Relaxed structures from a DFT study of interstitial Cu at the As core of the Lomer edge dislocation in GaAs (F-43m)

They can include metastable forms and reference structures, such as a clean host or a free molecule. Learned potentials proposed many of the starting structures, and made any amorphous part.

The defect in the dipole's cell (As280CuGa280, charge -1), relaxed in r2SCAN:
561
Lattice="19.9079 -20.1493 -2.0116 19.9108 20.1493 1.9971 0 0 16.0337" pbc="T T T"
Ga 33.06 -1.03 -0.104
Ga 20.042 -17.927 0.038
As 18.145 -16.462 0.005
As 22.117 -16.516 0.008
Ga 24.439 -12.276 -0.008
Ga 20.451 -12.237 -0.007
Ga 16.547 -12.146 -0.011
Ga 12.634 -11.989 -0.012
As 26.511 -10.886 -0.01
As 18.532 -10.755 -0.009
As 22.459 -10.805 -0.009
As 10.618 -10.681 -0.008
As 14.638 -10.683 -0.009
Ga 8.628 -6.677 -0.005
Ga 12.592 -6.677 -0.007
Ga 16.489 -6.568 -0.008
Ga 20.353 -6.479 -0.01
Ga 24.355 -6.477 -0.01
Ga 28.434 -6.399 -0.008
Ga 32.488 -6.413 0.017
As 10.611 -5.363 -0.006
As 6.723 -5.224 -0.004
As 14.497 -5.227 -0.006
As 18.343 -5.038 -0.009
As 22.297 -5.03 -0.011
As 26.319 -4.987 -0.015
As 34.578 -5.03 0.041
As 30.433 -4.874 -0.042
Ga 9.416 -1.24 -0.004
Ga 11.845 -1.244 -0.004
Ga 5.606 -0.814 0.001
Ga 15.674 -0.82 -0.006
Ga 1.646 -0.727 0.005
Ga 19.682 -0.739 -0.007
Ga 23.714 -0.699 -0.008
Ga 27.805 -0.628 -0.006
Ga 37.609 -0.469 -0.002
As 36.98 -2.05 1.915
Ga 32.311 2.614 1.946
As 19.562 -19.387 1.987
Ga 18.319 -15.068 2.006
Ga 22.289 -15.112 2.012
As 20.352 -13.651 2.003
As 24.369 -13.72 2.001
As 16.479 -13.52 1.994
Ga 18.524 -9.362 1.995
Ga 22.449 -9.365 1.996
Ga 26.489 -9.401 1.995
Ga 30.502 -9.419 2.011
Ga 10.613 -9.338 1.996
Ga 14.621 -9.337 1.994
As 8.605 -8.021 1.999
As 12.62 -8.019 1.996
As 16.571 -7.936 1.996
As 20.462 -7.901 1.995
As 24.453 -7.933 1.995
As 28.486 -7.895 1.995
Ga 10.614 -4.03 1.999
Ga 6.844 -3.863 2.001
Ga 14.386 -3.866 1.999
Ga 18.153 -3.625 1.995
Ga 22.116 -3.598 1.993
Ga 26.195 -3.53 1.988
Ga 34.758 -3.518 1.995
Ga 30.447 -3.436 2.013
As 8.791 -2.511 1.998
As 12.441 -2.516 2.002
As 5.125 -2.209 1.999
As 16.106 -2.212 1.998
As 20.039 -2.147 1.996
As 24.041 -2.121 1.994
As 32.668 -2.136 2.044
As 28.191 -2.043 1.994
Ga 8.211 1.918 2.006
Ga 13.054 1.914 2.001
Ga 4.099 2.115 2.011
Ga 17.18 2.103 1.999
Ga 21.193 2.149 1.997
Ga 25.133 2.204 1.993
Ga 36.027 2.238 1.983
Ga 28.827 2.646 1.961
As 10.632 3.114 2.004
As 6.275 3.48 2.005
As 14.996 3.471 2.002
As 19.099 3.588 2
As 23.072 3.639 1.997
As 26.799 3.908 1.983
As 34.316 3.909 1.98
As 30.575 4.229 1.971
Ga 8.604 7.721 2.004
Ga 12.633 7.724 2.005
Ga 16.707 7.874 2.003
Ga 20.699 7.907 1.999
Ga 24.598 8.004 1.993
Ga 28.517 8.157 1.987
As 10.612 9.243 2.006
As 14.626 9.272 2.007
As 18.684 9.347 2.004
As 22.611 9.397 1.996
As 26.509 9.462 1.992
Ga 24.636 13.588 1.995
Ga 16.715 13.701 1.999
Ga 20.752 13.689 2
As 18.794 15.137 2.007
As 22.779 15.118 1.994
Ga 19.949 -17.999 3.995
As 22.048 -16.557 3.996
As 18.07 -16.51 3.99
Ga 24.44 -12.272 4.001
Ga 20.445 -12.238 4.004
Ga 16.541 -12.143 3.996
Ga 12.629 -11.991 3.995
As 26.512 -10.885 4
As 18.528 -10.753 3.999
As 22.456 -10.806 4.001
As 10.615 -10.682 3.999
As 14.632 -10.682 3.998
Ga 8.63 -6.678 4.004
Ga 12.593 -6.677 4.001
Ga 16.492 -6.566 4
Ga 20.36 -6.476 3.998
Ga 24.37 -6.47 3.996
Ga 28.444 -6.413 4.008
Ga 32.568 -6.386 4.011
As 10.611 -5.363 4.003
As 6.726 -5.225 4.004
As 14.499 -5.226 4.003
As 18.348 -5.037 3.999
As 22.309 -5.028 3.997
As 26.345 -4.984 3.995
As 34.685 -4.972 4.018
As 30.481 -4.911 4.013
Ga 9.399 -1.238 4.004
Ga 11.833 -1.238 4.004
Ga 5.556 -0.82 4.005
Ga 15.676 -0.82 4.002
Ga 1.54 -0.731 4.003
Ga 19.688 -0.741 4.001
Ga 23.724 -0.7 3.998
Ga 33.188 -0.651 3.971
Ga 37.31 -0.702 3.966
Ga 27.816 -0.63 3.994
As 7.756 0.533 4.005
As 13.481 0.531 4.004
As 3.686 0.703 4.005
As 17.552 0.697 4.002
As 21.582 0.746 4
As 25.619 0.814 3.998
As 35.423 0.819 3.96
As 29.289 1.33 3.988
As 31.777 1.338 3.989
Ga 10.626 4.639 4.01
Ga 6.419 4.919 4.011
Ga 14.834 4.915 4.006
Ga 18.884 5.013 4.004
Ga 22.851 5.056 4.001
Ga 26.691 5.288 3.986
Ga 34.379 5.291 3.977
Ga 30.543 5.543 3.972
As 8.592 6.218 4.01
As 12.657 6.219 4.01
As 16.796 6.419 4.007
As 20.813 6.482 4.004
As 24.675 6.622 3.994
As 28.533 6.814 3.986
As 32.541 6.824 3.987
Ga 14.627 10.764 4.012
Ga 18.674 10.798 4.006
Ga 22.606 10.794 4
Ga 26.514 10.81 3.996
As 12.591 12.249 4.031
As 16.662 12.236 4.01
As 24.563 12.215 3.998
As 20.664 12.258 4.003
Ga 22.977 16.53 4
Ga 18.976 16.592 3.998
As 21.095 18.017 3.993
As 19.556 -19.388 6.004
Ga 18.285 -15.1 5.997
Ga 22.268 -15.127 5.99
As 20.326 -13.672 5.997
As 24.352 -13.734 5.993
As 16.475 -13.518 5.999
Ga 18.525 -9.36 6.002
Ga 22.456 -9.358 5.999
Ga 26.494 -9.403 6.004
Ga 10.612 -9.34 6.005
Ga 14.62 -9.337 6.002
As 8.605 -8.022 6.008
As 12.618 -8.02 6.005
As 16.571 -7.935 6.004
As 20.465 -7.899 6.001
As 24.463 -7.928 6
As 28.497 -7.898 6.007
Ga 10.613 -4.03 6.007
Ga 6.842 -3.863 6.008
Ga 14.384 -3.864 6.006
Ga 18.156 -3.625 6.004
Ga 22.125 -3.597 6.002
Ga 26.215 -3.527 5.998
Ga 34.828 -3.522 6.023
Ga 30.515 -3.384 5.991
As 8.79 -2.512 6.007
As 12.438 -2.513 6.008
As 5.12 -2.212 6.01
As 16.107 -2.213 6.006
As 20.044 -2.147 6.004
As 24.053 -2.12 6.002
As 36.987 -2.107 5.993
As 28.217 -2.032 5.998
As 32.817 -2.037 5.995
Ga 8.186 1.911 6.01
Ga 13.05 1.913 6.008
Ga 4.056 2.104 6.011
Ga 17.178 2.102 6.006
Ga 21.189 2.148 6.005
Ga 25.126 2.203 6.001
Ga 35.917 2.192 5.978
Ga 28.795 2.668 5.993
Ga 32.265 2.673 5.995
As 10.622 3.109 6.011
As 6.246 3.471 6.01
As 14.993 3.471 6.01
As 19.096 3.589 6.008
As 23.065 3.639 6.006
As 26.773 3.924 5.998
As 34.285 3.929 5.99
As 30.528 4.266 5.994
Ga 8.601 7.716 6.018
Ga 12.636 7.722 6.016
Ga 16.709 7.874 6.012
Ga 20.698 7.909 6.008
Ga 24.598 8.002 5.999
Ga 28.517 8.153 5.991
As 10.612 9.233 6.023
As 14.63 9.272 6.017
As 18.685 9.349 6.012
As 22.612 9.397 6.004
As 26.51 9.46 5.998
Ga 24.641 13.585 6.003
Ga 16.755 13.692 6.02
Ga 20.763 13.689 6.005
As 18.813 15.141 6.003
As 22.786 15.115 6.004
Ga 19.989 -17.953 7.982
As 18.073 -16.508 8.001
As 22.075 -16.535 7.994
Ga 24.432 -12.286 7.995
Ga 20.45 -12.235 7.989
Ga 16.542 -12.143 8.005
Ga 12.629 -11.988 8.008
As 26.504 -10.903 7.994
As 18.529 -10.755 8.003
As 22.459 -10.805 7.995
As 10.614 -10.681 8.01
As 14.633 -10.682 8.006
Ga 8.631 -6.679 8.012
Ga 12.594 -6.678 8.009
Ga 16.493 -6.567 8.008
Ga 20.362 -6.476 8.005
Ga 24.372 -6.472 8.004
Ga 28.456 -6.393 7.999
Ga 32.585 -6.375 8.023
As 10.612 -5.363 8.011
As 6.727 -5.225 8.013
As 14.499 -5.226 8.01
As 18.349 -5.038 8.008
As 22.312 -5.029 8.006
As 26.349 -4.981 8.003
As 34.693 -4.959 8.045
As 30.511 -4.873 7.995
Ga 9.398 -1.238 8.011
Ga 11.832 -1.237 8.012
Ga 5.552 -0.819 8.015
Ga 15.675 -0.82 8.01
Ga 1.536 -0.733 8.017
Ga 19.687 -0.741 8.008
Ga 23.723 -0.7 8.006
Ga 37.317 -0.696 8.006
Ga 27.816 -0.63 8.003
Ga 33.226 -0.634 7.999
As 7.752 0.532 8.015
As 13.48 0.531 8.012
As 3.68 0.701 8.016
As 17.551 0.697 8.01
As 21.581 0.746 8.008
As 25.618 0.815 8.006
As 35.422 0.82 7.999
As 29.283 1.335 8.003
As 31.77 1.336 7.999
Ga 10.623 4.636 8.014
Ga 6.408 4.912 8.013
Ga 14.834 4.915 8.014
Ga 18.882 5.014 8.012
Ga 22.845 5.059 8.009
Ga 26.681 5.297 8.005
Ga 34.376 5.299 7.996
Ga 30.527 5.564 8.002
As 8.586 6.21 8.016
As 12.656 6.216 8.018
As 16.795 6.42 8.017
As 20.809 6.486 8.014
As 24.666 6.627 8.007
As 28.518 6.827 8.003
As 32.535 6.828 7.999
Ga 10.618 10.746 8.022
Ga 14.644 10.762 8.023
Ga 18.684 10.794 8.02
Ga 22.609 10.794 8.009
Ga 26.518 10.805 8.006
As 16.677 12.232 8.027
As 24.568 12.212 8.007
As 12.631 12.273 8.03
As 20.669 12.261 8.012
Ga 22.977 16.53 8.009
Ga 19.004 16.563 8.015
As 21.091 18.01 8.008
As 19.638 -19.32 9.986
Ga 18.336 -15.055 9.975
Ga 22.289 -15.114 9.998
As 24.369 -13.724 10.004
As 20.362 -13.642 9.992
As 16.483 -13.519 10.006
Ga 18.525 -9.364 10.008
Ga 22.449 -9.367 10.003
Ga 26.48 -9.421 9.991
Ga 10.614 -9.339 10.015
Ga 14.622 -9.339 10.011
As 8.606 -8.021 10.016
As 12.62 -8.02 10.013
As 16.573 -7.937 10.011
As 20.462 -7.902 10.008
As 24.454 -7.937 10.003
As 28.477 -7.922 9.979
Ga 10.614 -4.03 10.016
Ga 6.844 -3.862 10.017
Ga 14.384 -3.865 10.014
Ga 18.154 -3.625 10.012
Ga 22.119 -3.598 10.011
Ga 26.204 -3.53 10.011
Ga 30.487 -3.403 10.006
As 8.791 -2.511 10.016
As 12.439 -2.514 10.015
As 5.123 -2.21 10.021
As 16.106 -2.213 10.014
As 20.04 -2.147 10.012
As 24.046 -2.12 10.01
As 36.998 -2.076 10.037
As 28.203 -2.034 10.008
As 32.792 -2.05 9.99
Ga 8.193 1.913 10.017
Ga 13.05 1.913 10.016
Ga 4.067 2.107 10.017
Ga 17.177 2.102 10.014
Ga 21.186 2.15 10.012
Ga 25.12 2.207 10.008
Ga 35.912 2.186 10.028
Ga 28.795 2.666 10.016
Ga 32.269 2.677 9.997
As 10.624 3.11 10.018
As 6.253 3.472 10.017
As 14.993 3.471 10.018
As 19.094 3.589 10.016
As 23.062 3.641 10.012
As 26.773 3.923 10.01
As 34.29 3.933 10.003
As 30.527 4.266 10.009
Ga 8.607 7.717 10.016
Ga 12.64 7.724 10.021
Ga 16.712 7.875 10.022
Ga 20.697 7.911 10.021
Ga 24.597 8.004 10.014
Ga 28.517 8.152 10.015
As 10.621 9.241 10.023
As 14.634 9.274 10.028
As 18.684 9.355 10.03
As 22.611 9.399 10.016
As 26.51 9.459 10.013
Ga 24.642 13.585 10.011
Ga 16.759 13.696 10.035
Ga 20.768 13.686 10.019
As 18.82 15.138 10.028
As 22.787 15.116 10.014
Ga 34.825 -3.503 10.068
Ga 20.038 -17.929 11.995
As 22.118 -16.521 12.008
As 18.169 -16.433 11.979
Ga 24.44 -12.277 12.011
Ga 20.451 -12.238 12.009
Ga 16.549 -12.147 12.012
Ga 12.634 -11.988 12.019
As 26.511 -10.886 12.01
As 18.532 -10.755 12.013
As 22.46 -10.805 12.01
As 10.618 -10.681 12.019
As 14.639 -10.684 12.015
Ga 8.63 -6.678 12.02
Ga 12.593 -6.678 12.017
Ga 16.49 -6.569 12.015
Ga 20.353 -6.48 12.012
Ga 24.354 -6.479 12.007
Ga 28.407 -6.45 11.972
Ga 32.564 -6.357 12.034
As 10.612 -5.364 12.019
As 6.726 -5.225 12.021
As 14.498 -5.227 12.017
As 18.343 -5.039 12.016
As 22.298 -5.031 12.014
As 26.321 -4.994 12.009
As 30.416 -4.964 11.957
Ga 9.404 -1.238 12.019
Ga 11.837 -1.239 12.02
Ga 5.572 -0.815 12.023
Ga 15.673 -0.82 12.018
Ga 1.567 -0.722 12.025
Ga 19.68 -0.74 12.016
Ga 23.708 -0.698 12.011
Ga 33.078 -0.708 12.036
Ga 27.782 -0.622 12.002
Ga 37.416 -0.565 11.987
As 7.767 0.537 12.024
As 13.481 0.532 12.02
As 3.706 0.71 12.025
As 17.548 0.698 12.018
As 21.573 0.749 12.015
As 25.602 0.82 12.01
As 35.417 0.817 12.044
As 29.287 1.325 12.018
As 31.777 1.348 12.006
Ga 10.629 4.638 12.021
Ga 6.421 4.918 12.018
Ga 14.835 4.915 12.023
Ga 18.885 5.013 12.022
Ga 22.851 5.056 12.019
Ga 26.69 5.29 12.021
Ga 34.378 5.298 12.015
Ga 30.545 5.545 12.029
As 8.595 6.217 12.021
As 12.659 6.218 12.024
As 16.797 6.419 12.025
As 20.813 6.483 12.022
As 24.674 6.623 12.019
As 28.534 6.813 12.021
As 32.541 6.83 12.01
Ga 10.616 10.747 12.025
Ga 14.64 10.772 12.032
Ga 18.672 10.81 12.037
Ga 22.606 10.796 12.021
Ga 26.515 10.81 12.015
As 24.565 12.214 12.016
As 12.627 12.281 12.04
As 20.667 12.263 12.027
Ga 22.98 16.531 12.02
Ga 19.002 16.58 12.033
As 21.097 18.015 12.024
As 34.651 -4.888 12.124
As 16.663 12.259 12.056
Ga 30.2 -3.454 13.9
As 32.289 -2.179 13.905
As 19.782 -19.273 14.05
Ga 18.329 -15.068 14.018
Ga 22.293 -15.112 14.022
As 24.373 -13.721 14.019
As 20.358 -13.65 14.019
As 16.486 -13.521 14.018
Ga 18.525 -9.364 14.019
Ga 22.45 -9.365 14.017
Ga 26.489 -9.403 14.017
Ga 30.507 -9.406 14.018
Ga 10.613 -9.337 14.023
Ga 14.623 -9.338 14.02
As 8.605 -8.019 14.025
As 12.621 -8.019 14.022
As 16.573 -7.936 14.02
As 20.462 -7.901 14.018
As 24.453 -7.932 14.016
As 28.483 -7.893 14.015
Ga 10.619 -4.031 14.024
Ga 6.857 -3.864 14.024
Ga 14.385 -3.867 14.022
Ga 18.141 -3.626 14.02
Ga 22.083 -3.601 14.018
Ga 26.11 -3.537 14.013
As 8.801 -2.51 14.025
As 12.443 -2.515 14.023
As 5.149 -2.203 14.031
As 16.1 -2.212 14.022
As 20.02 -2.145 14.021
As 23.992 -2.119 14.017
As 28.057 -2.037 14.008
As 37.282 -1.861 14.025
Ga 8.214 1.918 14.026
Ga 13.055 1.914 14.025
Ga 4.105 2.116 14.024
Ga 17.18 2.102 14.023
Ga 21.193 2.149 14.022
Ga 25.136 2.205 14.023
Ga 36.069 2.277 13.98
Ga 28.829 2.652 14.036
As 10.634 3.114 14.026
As 6.279 3.481 14.025
As 14.996 3.471 14.027
As 19.099 3.588 14.025
As 23.073 3.638 14.022
As 26.8 3.911 14.024
As 34.324 3.916 14.006
As 30.582 4.23 14.029
Ga 8.604 7.72 14.024
Ga 12.636 7.725 14.029
Ga 16.708 7.875 14.03
Ga 20.699 7.908 14.026
Ga 24.598 8.004 14.021
Ga 28.517 8.157 14.019
As 10.615 9.241 14.027
As 14.628 9.274 14.032
As 18.684 9.348 14.031
As 22.611 9.398 14.024
As 26.509 9.462 14.02
Ga 24.64 13.586 14.019
Ga 20.757 13.694 14.03
As 22.787 15.117 14.024
As 18.811 15.155 14.045
Ga 32.32 2.615 14.055
Ga 16.72 13.744 14.069
Ga 34.427 -3.435 14.202
Cu 35.237 -1.363 15.124
As 7.789 0.541 16.032
As 13.483 0.532 16.029
As 3.756 0.718 16.034
As 17.549 0.698 16.028
As 21.577 0.747 16.026
As 25.613 0.812 16.026
As 35.64 0.972 15.966
As 31.87 1.192 16.016
As 29.352 1.281 16.012
Ga 10.629 4.64 16.032
Ga 6.425 4.92 16.032
Ga 14.835 4.915 16.031
Ga 18.885 5.013 16.029
Ga 22.853 5.055 16.027
Ga 26.69 5.292 16.021
Ga 34.389 5.287 16.01
Ga 30.544 5.553 16.017
As 8.596 6.22 16.032
As 12.658 6.22 16.033
As 16.797 6.418 16.033
As 20.814 6.481 16.029
As 24.674 6.623 16.024
As 28.533 6.817 16.02
As 32.549 6.824 16.017
Ga 14.623 10.766 16.039
Ga 18.675 10.798 16.035
Ga 22.605 10.796 16.027
Ga 26.514 10.812 16.023
As 16.659 12.233 16.038
As 24.563 12.216 16.024
As 12.602 12.27 16.037
As 20.663 12.26 16.03
Ga 23.013 16.535 16.024
As 21.147 18.025 16.034
Ga 19.059 16.578 16.057
